Relaxed crystal structures

Mn2CoAl (F-43m), relaxed in r2SCAN:
{"group": "F-43m", "cell": {"a": 5.838}, "sites": [["Mn", "4a", 0, 0, 0], ["Mn", "4c", 0.25, 0.25, 0.25], ["Co", "4b", 0.5, 0.5, 0.5], ["Al", "4d", 0.75, 0.75, 0.75]]}

Mn5Ge (Cmmm), relaxed in r2SCAN:
{"group": "Cmmm", "cell": {"a": 3.9, "b": 11.036, "c": 3.883}, "sites": [["Mn", "2a", 0, 0, 0], ["Mn", "4i", 0, 0.3343, 0], ["Mn", "4j", 0, 0.1675, 0.5], ["Ge", "2c", 0.5, 0, 0.5]]}

Mn5Ge (P-3m1), relaxed in r2SCAN:
{"group": "P-3m1", "cell": {"a": 4.339, "c": 5.408}, "sites": [["Ge", "1a", 0, 0, 0], ["Mn", "1b", 0, 0, 0.5], ["Mn", "2d", "1/3", "2/3", 0.1688], ["Mn", "2d", "1/3", "2/3", 0.6601]]}

UMn (Fd-3m), relaxed in r2SCAN:
{"group": "Fd-3m", "origin": 2, "cell": {"a": 6.445}, "sites": [["U", "8a", 0.125, 0.125, 0.125], ["Mn", "8b", 0.375, 0.375, 0.375]]}

Mn4FeGa (C2/m), relaxed in r2SCAN:
{"group": "C2/m", "cell": {"a": 9.092, "b": 3.158, "c": 5.88, "beta": 108.75}, "sites": [["Mn", "4i", 0.3341, 0, 0.1586], ["Mn", "4i", 0.3351, 0, 0.6772], ["Fe", "2a", 0, 0, 0], ["Ga", "2c", 0, 0, 0.5]]}

Zr2Mn3Ni (R-3m), relaxed in r2SCAN:
{"group": "R-3m", "cell": {"a": 5.222, "c": 12.182}, "sites": [["Zr", "6c", 0, 0, 0.3739], ["Mn", "9d", 0.5, 0, 0.5], ["Ni", "3a", 0, 0, 0]]}
